Relaxed structures from a DFT study of interstitial H near the interface of SiO2 on Si(001) (model 2)

They can include metastable forms and reference structures, such as a clean host or a free molecule. Learned potentials proposed many of the starting structures, and made any amorphous part.

A periodic cell (H7O84Si167, net moment 1 μB), relaxed in HSE06:
258
Lattice="12.1738 0 0 0 12.1738 0 0.0833 -0.0539 29.9199" pbc="T T T"
H 12.141 8.17 0.065
H 8.287 10.895 0.078
Si 9.067 7.036 0.242
Si 4.078 5.255 0.667
O 7.89 8.085 0.658
Si 1.014 0.418 0.845
Si 6.157 10.538 0.782
H 3.516 1.331 1.029
O 8.548 5.702 1
Si 10.005 3.057 1.081
O 3.829 6.799 1.077
Si 11.178 7.774 1.108
Si 4.915 1.797 1.224
Si 12.168 4.099 1.22
O 2.12 11.447 1.2
Si 11.022 11.666 1.301
Si 7.242 8.842 1.978
O 2.965 9.094 1.956
Si 8.704 4.648 2.244
Si 5.987 0.071 2.33
Si 1.128 2.353 2.302
Si 9.894 1.162 2.439
Si 4.72 3.78 2.38
Si 3.522 7.636 2.445
Si 12.039 6.068 2.474
Si 10.988 9.664 2.488
Si 2.51 10.563 2.516
Si 6.719 4.28 3.55
Si 5.566 7.96 3.549
Si 7.903 0.641 3.61
Si 9.002 9.215 3.616
Si 2.944 3.014 3.694
Si 1.774 6.67 3.725
Si 4.271 11.519 3.748
Si 10.259 5.468 3.832
Si 11.617 1.812 3.854
Si 0.615 10.226 3.857
Si 6.106 6.107 4.938
Si 3.617 1.196 5.048
Si 7.292 2.465 4.976
Si 9.614 7.366 5.038
Si 4.924 9.695 5.048
Si 8.47 11.004 5.025
Si 2.372 4.837 5.069
Si 0.018 12.119 5.134
Si 10.953 3.653 5.153
Si 1.204 8.427 5.185
Si 4.268 5.469 6.333
Si 5.474 1.836 6.361
Si 9.091 3.031 6.418
Si 7.846 6.706 6.413
Si 11.476 7.892 6.435
Si 3.083 9.086 6.423
Si 6.692 10.358 6.417
Si 10.312 11.547 6.408
Si 1.839 0.582 6.457
Si 0.592 4.268 6.491
Si 6.08 0.014 7.741
Si 4.87 3.657 7.733
Si 9.72 1.199 7.764
Si 1.216 2.412 7.799
Si 8.491 4.872 7.762
Si 12.121 6.092 7.816
Si 3.663 7.267 7.76
Si 7.27 8.531 7.776
Si 10.92 9.734 7.781
Si 2.461 10.923 7.779
Si 7.906 0.586 9.11
Si 11.557 1.783 9.132
Si 3.052 3.036 9.123
Si 6.679 4.254 9.128
Si 1.813 6.713 9.122
Si 5.453 7.918 9.134
Si 9.098 9.121 9.127
Si 0.604 10.332 9.115
Si 4.275 11.575 9.117
Si 10.304 5.46 9.155
Si 3.656 1.202 10.492
Si 7.28 2.392 10.462
Si 10.928 3.604 10.47
Si 2.431 4.877 10.455
Si 6.093 6.104 10.475
Si 9.718 7.318 10.487
Si 1.213 8.536 10.503
Si 4.859 9.76 10.484
Si 8.517 10.949 10.486
Si 12.182 12.134 10.508
Si 9.105 2.961 11.811
Si 0.593 4.252 11.783
Si 4.265 5.487 11.808
Si 7.904 6.734 11.847
Si 11.537 7.938 11.848
Si 6.686 10.372 11.831
Si 1.85 0.563 11.868
Si 5.477 1.792 11.859
Si 3.035 9.189 11.856
Si 10.355 11.5 11.864
Si 1.245 2.443 13.123
Si 8.495 4.827 13.081
Si 12.119 6.072 13.122
Si 3.683 7.341 13.129
Si 9.706 1.133 13.198
Si 4.901 3.662 13.159
Si 7.346 8.607 13.205
Si 10.978 9.722 13.314
Si 2.426 10.944 13.34
Si 6.027 12.127 13.252
Si 11.597 1.791 14.427
Si 10.269 5.423 14.449
Si 1.798 6.745 14.365
Si 3.08 3.04 14.475
Si 6.738 4.268 14.51
Si 5.514 7.963 14.493
Si 7.868 0.514 14.579
Si 9.132 9.166 14.685
Si 4.263 11.501 14.738
Si 0.599 10.345 14.757
Si 2.55 4.986 15.661
Si 7.401 2.441 15.825
Si 10.974 3.593 15.752
Si 6.356 6.207 15.789
Si 9.4 7.113 15.846
Si 3.666 1.291 15.938
Si 12.156 0.15 15.993
Si 1.157 8.348 15.966
Si 4.86 9.568 16.101
Si 8.491 10.983 16.133
O 7.869 6.657 16.408
Si 0.619 4.477 16.911
Si 4.23 6.038 16.995
Si 11.483 7.276 17.109
Si 10.105 0.277 17.21
Si 5.566 1.995 17.169
Si 9.352 2.598 17.152
Si 1.797 0.925 17.323
Si 3.214 8.219 17.275
Si 6.755 9.962 17.517
O 12.117 5.837 17.55
O 5.328 3.346 18.04
O 6.016 0.856 18.225
H 2.173 11.973 18.212
Si 1.477 3.018 18.484
O 11.335 8.025 18.533
O 9.131 3.36 18.612
Si 4.287 4.414 18.666
O 3.008 8.499 18.887
O 2.911 3.619 18.994
Si 6.036 11.615 18.985
O 9.996 10.163 19.128
Si 7.286 8.417 19.343
O 8.841 7.893 19.445
Si 10.526 11.67 19.362
O 6.275 7.137 19.482
Si 10.273 8.644 19.549
O 4.553 11.369 19.598
O 0.514 2.973 19.785
O 12.097 11.746 19.809
O 4.897 4.948 20.064
Si 8.926 3.201 20.213
O 7.089 11.702 20.215
O 7.917 1.978 20.495
Si 2.966 8.321 20.496
O 9.668 0.058 20.617
Si 5.41 6.366 20.634
H 7.036 9.236 20.55
O 2.368 0.026 20.798
O 10.342 2.859 20.901
Si 8.145 0.46 20.993
O 8.296 4.5 20.954
O 4.104 7.266 20.99
O 1.474 7.914 20.962
O 11.005 8.662 20.978
Si 3.692 11.268 20.953
Si 0.784 12.127 21.138
Si 11.919 2.765 21.176
O 3.278 9.735 21.195
O 0.22 1.333 21.749
Si 12.227 7.924 21.738
O 11.747 6.393 21.848
O 6.358 5.996 21.904
O 0.636 10.983 22.238
O 4.614 11.711 22.198
O 0.092 3.856 22.292
Si 7.396 4.798 22.281
H 7.962 0.316 22.439
O 6.636 3.429 22.717
Si 12.04 5.287 22.972
O 0.142 8.665 23.187
Si 12.212 10.249 23.524
O 8.311 5.231 23.554
Si 4.662 0.008 23.733
O 5.028 1.573 23.723
O 1.228 5.718 23.701
O 10.691 10.768 23.737
Si 6.183 2.639 24.055
O 10.868 5.327 24.068
O 3.199 11.918 24.371
Si 9.458 4.838 24.638
O 5.742 11.401 24.63
O 7.409 1.833 24.75
O 9.581 3.229 24.799
O 0.948 10.611 24.824
O 8.233 10.683 24.881
O 3.331 5.139 24.992
O 5.672 6.342 24.974
O 6.36 8.902 24.985
Si 9.768 11.131 25.016
O 5.599 3.728 25.075
O 9.737 0.573 25.207
Si 1.748 5.314 25.159
Si 8.874 1.929 25.436
Si 6.74 10.413 25.408
Si 2.399 11.005 25.426
Si 4.831 5.06 25.51
O 1.06 3.901 25.584
O 3.208 9.662 25.808
Si 6.068 7.609 25.891
O 9.202 5.545 26.076
O 1.375 6.51 26.178
O 10.421 10.21 26.168
H 3.233 1.567 26.722
O 2.957 2.483 26.663
Si 1.391 2.865 26.784
O 7.38 7.301 26.778
O 2.274 11.863 26.802
O 0.47 1.509 26.855
O 4.829 7.913 26.88
O 8.726 2.187 27.02
O 6.614 10.574 27.037
O 4.822 5.121 27.119
Si 3.671 8.969 27.206
Si 8.31 6.097 27.313
O 12.058 8.394 27.341
Si 1.12 7.338 27.536
Si 11.274 9.806 27.461
Si 0.994 0.191 27.669
O 7.375 4.89 27.841
O 12.233 11.069 27.779
O 2.421 8.232 27.896
O 5.699 2.911 28.141
O 1.099 3.679 28.131
Si 5.848 4.511 28.191
O 4.282 10.083 28.201
O 5.361 0.31 28.29
O 9.654 0.208 28.422
Si 5.683 10.887 28.364
Si 8.942 1.661 28.516
O 9.185 6.668 28.556
O 0.893 6.244 28.713
O 10.218 9.758 28.692
Si 5.941 1.62 29.068
O 1.337 0.679 29.172
O 7.539 1.429 29.279
Si 1.289 4.761 29.292
O 9.771 2.731 29.396
Si 9.742 11.122 29.466
O 5.467 5.134 29.624
O 2.851 4.72 29.763

A periodic cell (H7O84Si167, charge -1), relaxed in HSE06:
258
Lattice="12.1738 0 0 0 12.1738 0 0.0833 -0.0539 29.9199" pbc="T T T"
H 8.26 10.904 0.024
H 12.14 8.162 0.071
Si 9.054 7.075 0.266
O 7.899 8.152 0.649
Si 4.081 5.234 0.682
Si 1.008 0.405 0.836
Si 5.701 10.356 0.848
H 3.545 1.278 1.046
O 8.518 5.753 1.038
Si 10.008 3.074 1.085
O 3.808 6.767 1.104
Si 11.18 7.788 1.127
Si 0.003 4.106 1.23
O 2.102 11.426 1.187
Si 4.95 1.725 1.252
Si 11.009 11.668 1.287
Si 7.211 8.933 1.945
O 2.815 9.025 1.991
Si 8.697 4.666 2.247
Si 1.136 2.345 2.299
Si 6.028 12.139 2.305
Si 9.899 1.171 2.44
Si 4.733 3.736 2.374
Si 12.045 6.073 2.487
Si 3.514 7.625 2.462
Si 10.998 9.682 2.505
Si 2.526 10.551 2.5
Si 5.577 7.977 3.533
Si 7.902 0.636 3.594
Si 6.715 4.277 3.556
Si 8.995 9.215 3.596
Si 2.952 2.998 3.697
Si 1.779 6.655 3.749
Si 4.288 11.511 3.727
Si 10.26 5.47 3.838
Si 11.624 1.81 3.852
Si 0.633 10.246 3.86
Si 6.092 6.117 4.93
Si 3.617 1.172 5.047
Si 7.295 2.454 4.969
Si 9.614 7.378 5.032
Si 4.912 9.69 5.042
Si 8.478 11.002 5.016
Si 2.371 4.817 5.078
Si 0.015 12.121 5.143
Si 10.952 3.649 5.153
Si 1.2 8.431 5.184
Si 4.268 5.462 6.334
Si 5.473 1.831 6.354
Si 9.087 3.028 6.416
Si 7.842 6.706 6.402
Si 11.473 7.891 6.433
Si 3.08 9.084 6.423
Si 6.689 10.357 6.402
Si 10.306 11.545 6.411
Si 1.837 0.582 6.462
Si 0.589 4.258 6.498
Si 6.08 0.009 7.735
Si 4.872 3.65 7.73
Si 9.718 1.199 7.764
Si 1.213 2.406 7.807
Si 8.491 4.875 7.755
Si 12.122 6.091 7.814
Si 3.66 7.263 7.758
Si 7.268 8.532 7.766
Si 10.919 9.732 7.781
Si 2.457 10.919 7.78
Si 7.902 0.584 9.108
Si 11.552 1.78 9.136
Si 3.053 3.034 9.123
Si 6.681 4.253 9.123
Si 1.813 6.709 9.123
Si 5.453 7.917 9.128
Si 9.094 9.12 9.123
Si 0.602 10.33 9.117
Si 4.275 11.573 9.114
Si 10.303 5.46 9.152
Si 3.655 1.199 10.491
Si 7.278 2.391 10.46
Si 10.925 3.604 10.469
Si 2.431 4.874 10.456
Si 6.093 6.103 10.47
Si 9.716 7.318 10.485
Si 1.212 8.533 10.503
Si 4.858 9.758 10.48
Si 8.515 10.947 10.484
Si 12.179 12.131 10.511
Si 9.103 2.96 11.81
Si 0.591 4.25 11.782
Si 4.266 5.486 11.806
Si 7.902 6.732 11.845
Si 11.535 7.937 11.848
Si 6.683 10.37 11.829
Si 1.848 0.561 11.868
Si 5.475 1.792 11.857
Si 3.035 9.187 11.855
Si 10.351 11.498 11.865
Si 1.242 2.441 13.123
Si 8.494 4.826 13.08
Si 12.118 6.071 13.121
Si 3.683 7.339 13.127
Si 9.704 1.132 13.197
Si 4.899 3.661 13.158
Si 7.344 8.605 13.203
Si 10.977 9.721 13.314
Si 2.424 10.943 13.34
Si 6.024 12.127 13.251
Si 11.594 1.79 14.428
Si 10.268 5.422 14.449
Si 1.798 6.743 14.364
Si 3.078 3.04 14.475
Si 6.736 4.268 14.509
Si 5.513 7.963 14.493
Si 7.864 0.514 14.578
Si 9.13 9.164 14.683
Si 4.261 11.501 14.739
Si 0.598 10.345 14.757
Si 2.546 4.984 15.663
Si 7.397 2.441 15.824
Si 10.972 3.592 15.754
Si 6.356 6.207 15.788
Si 9.399 7.112 15.845
Si 3.662 1.292 15.939
Si 12.153 0.15 15.995
Si 1.158 8.346 15.963
Si 4.858 9.567 16.101
Si 8.488 10.982 16.129
O 7.868 6.655 16.411
Si 0.616 4.477 16.915
Si 4.229 6.037 16.994
Si 11.483 7.277 17.105
Si 10.099 0.277 17.207
Si 5.564 1.995 17.168
Si 9.347 2.599 17.152
Si 1.793 0.929 17.325
Si 3.212 8.216 17.276
Si 6.754 9.961 17.515
O 12.114 5.839 17.554
O 5.329 3.345 18.043
O 6.013 0.855 18.224
H 2.172 11.976 18.213
Si 1.476 3.022 18.491
O 11.339 8.033 18.526
O 9.124 3.36 18.614
Si 4.289 4.416 18.666
O 3.004 8.493 18.889
O 2.913 3.622 18.996
Si 6.032 11.614 18.982
O 9.996 10.164 19.135
Si 7.291 8.418 19.34
O 8.845 7.89 19.437
Si 10.519 11.674 19.358
O 6.279 7.139 19.484
Si 10.276 8.643 19.547
O 4.548 11.363 19.587
O 0.521 2.986 19.798
O 12.092 11.763 19.794
O 4.9 4.95 20.064
Si 8.923 3.201 20.216
O 7.084 11.704 20.214
O 7.912 1.979 20.497
Si 2.967 8.319 20.5
H 7.048 9.237 20.548
O 9.662 0.059 20.614
Si 5.416 6.367 20.637
O 2.365 0.025 20.788
O 10.342 2.849 20.892
Si 3.691 11.269 20.948
Si 8.139 0.46 20.995
O 8.302 4.5 20.96
O 4.108 7.267 20.992
O 1.476 7.907 20.969
O 11.008 8.651 20.975
Si 0.781 12.127 21.128
Si 11.917 2.766 21.183
O 3.276 9.736 21.192
O 0.222 1.332 21.748
Si 12.228 7.92 21.745
O 6.366 5.997 21.904
O 11.749 6.388 21.861
O 0.622 10.968 22.207
O 4.618 11.719 22.181
O 0.073 3.852 22.308
Si 7.406 4.802 22.293
H 7.956 0.315 22.439
O 6.647 3.434 22.729
Si 12.041 5.286 22.989
O 0.138 8.669 23.189
Si 12.204 10.258 23.513
O 8.325 5.243 23.557
Si 4.668 0.002 23.725
O 5.045 1.566 23.711
O 1.24 5.708 23.701
O 10.685 10.779 23.717
Si 6.19 2.635 24.063
O 10.876 5.339 24.091
O 3.199 11.918 24.346
O 5.746 11.379 24.603
Si 9.461 4.847 24.656
O 7.419 1.833 24.755
O 9.583 3.237 24.796
O 0.937 10.644 24.799
O 8.238 10.692 24.851
O 3.347 5.162 24.996
O 5.705 6.327 24.976
O 6.391 8.891 24.975
Si 9.77 11.135 25.009
O 5.595 3.717 25.081
O 9.747 0.579 25.203
Si 1.763 5.319 25.165
Si 8.884 1.933 25.442
Si 6.753 10.41 25.404
Si 2.397 11.011 25.406
Si 4.846 5.06 25.522
O 1.083 3.901 25.584
O 3.174 9.639 25.746
Si 6.079 7.608 25.889
O 9.196 5.55 26.091
O 10.429 10.205 26.15
O 1.372 6.515 26.172
O 2.978 2.511 26.619
O 0.493 1.511 26.849
Si 1.411 2.866 26.788
O 7.373 7.298 26.8
O 4.812 7.91 26.836
O 2.276 11.849 26.788
H 3.36 1.698 26.948
O 8.745 2.202 27.021
O 6.641 10.58 27.018
O 4.837 5.119 27.128
Si 3.668 8.986 27.158
Si 8.308 6.098 27.34
O 12.058 8.394 27.338
Si 1.128 7.347 27.533
Si 11.273 9.809 27.456
Si 1.006 0.184 27.659
O 12.234 11.071 27.761
O 7.38 4.88 27.857
O 2.426 8.248 27.872
O 1.101 3.674 28.136
O 4.28 10.133 28.091
O 5.684 2.91 28.176
Si 5.852 4.506 28.213
O 5.394 0.319 28.256
O 9.674 0.222 28.415
Si 5.713 10.878 28.382
Si 8.961 1.671 28.52
O 9.181 6.67 28.58
O 0.917 6.245 28.707
O 10.217 9.765 28.679
Si 5.956 1.6 29.083
O 1.349 0.673 29.162
O 7.561 1.458 29.284
Si 1.3 4.76 29.297
O 9.796 2.744 29.394
Si 9.71 11.122 29.457
O 5.472 5.146 29.637
O 2.864 4.699 29.756

A periodic cell (H7O84Si167, charge -1), relaxed in HSE06:
258
Lattice="12.1738 0 0 0 12.1738 0 0.0833 -0.0539 29.9199" pbc="T T T"
H 12.143 8.12 0.088
Si 9.057 6.989 0.252
Si 7.043 10.823 0.594
Si 4.082 5.23 0.686
O 7.845 7.987 0.676
Si 0.858 0.358 0.835
O 8.577 5.637 1.002
H 3.565 1.268 1.059
Si 10.002 3.08 1.127
O 3.822 6.773 1.093
Si 11.156 7.771 1.121
Si 4.961 1.761 1.226
O 2.012 11.419 1.182
Si 10.8 11.601 1.183
Si 12.171 4.097 1.254
Si 7.29 8.896 1.947
O 2.965 9.095 1.929
Si 6.093 0.027 2.275
Si 1.102 2.312 2.296
Si 8.713 4.647 2.298
Si 9.884 1.139 2.425
Si 4.729 3.746 2.384
Si 3.521 7.644 2.44
Si 12.032 6.074 2.49
Si 10.965 9.68 2.473
Si 2.481 10.56 2.484
Si 5.579 8.002 3.513
Si 7.909 0.668 3.633
Si 6.711 4.285 3.569
Si 9.01 9.198 3.63
Si 2.93 2.996 3.675
Si 1.772 6.679 3.729
Si 4.303 11.505 3.659
Si 11.593 1.806 3.848
Si 0.598 10.223 3.842
Si 10.265 5.483 3.867
Si 6.099 6.137 4.918
Si 3.639 1.172 4.999
Si 7.291 2.476 4.999
Si 4.914 9.709 5.027
Si 8.476 11.006 5.02
Si 2.374 4.831 5.054
Si 9.618 7.376 5.067
Si 0.014 12.117 5.125
Si 10.95 3.647 5.16
Si 1.198 8.437 5.184
Si 4.266 5.479 6.32
Si 1.854 0.574 6.425
Si 5.465 1.833 6.355
Si 9.091 3.038 6.433
Si 7.836 6.71 6.415
Si 11.481 7.897 6.45
Si 3.082 9.095 6.414
Si 6.686 10.365 6.402
Si 10.314 11.545 6.409
Si 0.596 4.267 6.486
Si 6.077 0.015 7.738
Si 4.863 3.661 7.722
Si 9.721 1.198 7.766
Si 1.227 2.405 7.781
Si 8.483 4.878 7.769
Si 12.124 6.089 7.817
Si 3.658 7.272 7.752
Si 7.26 8.54 7.771
Si 10.921 9.739 7.79
Si 2.459 10.927 7.773
Si 7.903 0.587 9.109
Si 11.565 1.783 9.124
Si 3.05 3.039 9.118
Si 6.671 4.253 9.126
Si 1.813 6.716 9.123
Si 5.446 7.922 9.131
Si 9.091 9.125 9.125
Si 0.606 10.338 9.118
Si 4.272 11.577 9.116
Si 10.302 5.464 9.155
Si 3.654 1.206 10.491
Si 7.274 2.392 10.462
Si 10.928 3.604 10.464
Si 2.427 4.878 10.455
Si 6.086 6.105 10.472
Si 9.713 7.323 10.487
Si 1.211 8.539 10.505
Si 4.853 9.763 10.485
Si 8.512 10.951 10.488
Si 12.182 12.139 10.511
Si 9.103 2.962 11.808
Si 0.588 4.255 11.783
Si 4.26 5.488 11.81
Si 7.899 6.735 11.845
Si 11.532 7.943 11.849
Si 6.68 10.374 11.834
Si 1.848 0.567 11.872
Si 5.473 1.793 11.861
Si 3.031 9.191 11.861
Si 10.351 11.505 11.865
Si 1.238 2.445 13.127
Si 8.493 4.829 13.079
Si 12.114 6.075 13.123
Si 3.678 7.342 13.132
Si 9.699 1.136 13.2
Si 4.896 3.663 13.162
Si 7.341 8.608 13.207
Si 10.973 9.726 13.317
Si 2.421 10.947 13.345
Si 6.022 12.129 13.257
Si 11.588 1.794 14.432
Si 1.792 6.748 14.368
Si 3.074 3.042 14.479
Si 6.736 4.27 14.51
Si 10.263 5.426 14.452
Si 5.51 7.964 14.497
Si 7.861 0.517 14.587
Si 9.126 9.17 14.688
Si 4.26 11.501 14.744
Si 0.593 10.349 14.762
Si 2.541 4.987 15.666
Si 7.394 2.447 15.831
Si 10.965 3.597 15.759
Si 6.353 6.208 15.791
Si 9.396 7.116 15.849
Si 3.658 1.292 15.942
Si 12.144 0.153 16.001
Si 1.153 8.351 15.971
Si 4.858 9.567 16.108
Si 8.483 10.985 16.142
O 7.864 6.658 16.413
Si 0.609 4.484 16.917
Si 4.225 6.035 16.998
Si 11.477 7.284 17.115
Si 10.096 0.277 17.229
Si 5.558 1.998 17.171
Si 9.344 2.601 17.164
Si 1.786 0.931 17.324
Si 3.212 8.217 17.28
Si 6.752 9.956 17.532
O 12.109 5.845 17.559
O 5.314 3.338 18.059
O 6.022 0.849 18.212
H 2.15 11.978 18.217
Si 1.464 3.021 18.488
O 11.328 8.04 18.536
O 9.123 3.368 18.622
Si 4.275 4.415 18.674
O 3.01 8.493 18.892
O 2.895 3.625 19.003
Si 6.013 11.616 18.987
O 9.953 10.156 19.146
Si 7.291 8.41 19.362
Si 10.488 11.66 19.389
O 6.276 7.134 19.509
O 8.843 7.873 19.465
Si 10.267 8.642 19.565
O 4.515 11.384 19.567
O 0.493 2.967 19.782
O 12.05 11.714 19.857
O 4.88 4.952 20.072
Si 8.911 3.206 20.223
O 7.041 11.712 20.237
O 7.897 1.983 20.487
Si 2.967 8.327 20.504
O 9.623 0.05 20.636
H 7.051 9.239 20.564
Si 5.403 6.362 20.656
O 2.318 0.021 20.765
O 10.327 2.865 20.912
Si 3.657 11.288 20.928
Si 8.103 0.469 21.01
O 8.278 4.499 20.968
O 4.101 7.273 21.005
O 1.474 7.922 20.967
O 11.013 8.675 20.986
Si 11.906 2.775 21.182
O 3.278 9.748 21.188
Si 0.751 12.123 21.168
O 0.197 1.342 21.757
Si 12.232 7.937 21.755
O 6.341 5.976 21.926
O 11.744 6.407 21.861
O 4.561 11.783 22.155
O 0.101 3.875 22.28
Si 7.389 4.785 22.309
O 0.642 11.014 22.306
H 7.918 0.342 22.455
O 6.65 3.409 22.752
Si 12.038 5.297 22.982
O 0.166 8.672 23.201
O 8.309 5.226 23.57
Si 0.083 10.246 23.596
Si 4.67 0.007 23.709
O 5.035 1.571 23.746
O 1.212 5.742 23.724
O 10.742 10.75 23.852
Si 6.191 2.628 24.099
O 10.858 5.312 24.064
O 3.244 11.893 24.408
O 5.809 11.354 24.464
Si 9.459 4.802 24.645
O 7.406 1.825 24.813
O 9.586 3.189 24.756
O 6.349 8.854 24.925
O 1.034 10.56 24.873
O 8.249 10.617 24.884
O 3.318 5.116 24.971
O 5.649 6.324 24.996
O 5.595 3.722 25.101
Si 9.768 11.085 25.108
Si 1.744 5.336 25.18
O 9.71 0.532 25.278
Si 6.727 10.37 25.34
Si 8.888 1.917 25.474
Si 4.806 5.047 25.528
Si 2.458 11.016 25.506
O 1.025 3.942 25.611
Si 6.08 7.598 25.89
O 3.307 9.723 25.953
O 9.212 5.484 26.092
O 1.428 6.543 26.201
O 10.378 10.165 26.279
O 2.935 2.509 26.608
O 7.424 7.291 26.728
O 0.454 1.524 26.843
H 3.226 1.609 26.761
Si 1.372 2.879 26.788
O 2.295 11.929 26.838
O 4.885 7.913 26.925
O 6.469 10.55 26.928
O 8.799 2.259 27.041
O 4.765 5.108 27.135
Si 8.307 6.071 27.307
Si 3.756 8.977 27.333
O 12.101 8.391 27.394
Si 1.169 7.349 27.579
Si 11.281 9.788 27.562
Si 0.969 0.21 27.677
O 0.095 11.054 27.729
O 7.328 4.889 27.808
O 2.478 8.224 27.961
O 5.661 2.901 28.132
O 1.097 3.663 28.156
Si 5.814 4.499 28.189
H 8.386 10.822 28.191
O 5.392 0.284 28.299
O 4.391 10.009 28.405
Si 5.789 10.867 28.406
O 9.85 0.404 28.606
Si 9.003 1.763 28.558
O 9.17 6.626 28.562
O 0.935 6.229 28.73
O 10.328 9.741 28.852
Si 5.957 1.611 29.054
O 1.264 0.696 29.187
O 7.561 1.465 29.23
Si 1.295 4.743 29.319
Si 9.374 11.09 29.286
O 9.691 2.931 29.442
O 5.462 5.122 29.629
O 2.857 4.679 29.79
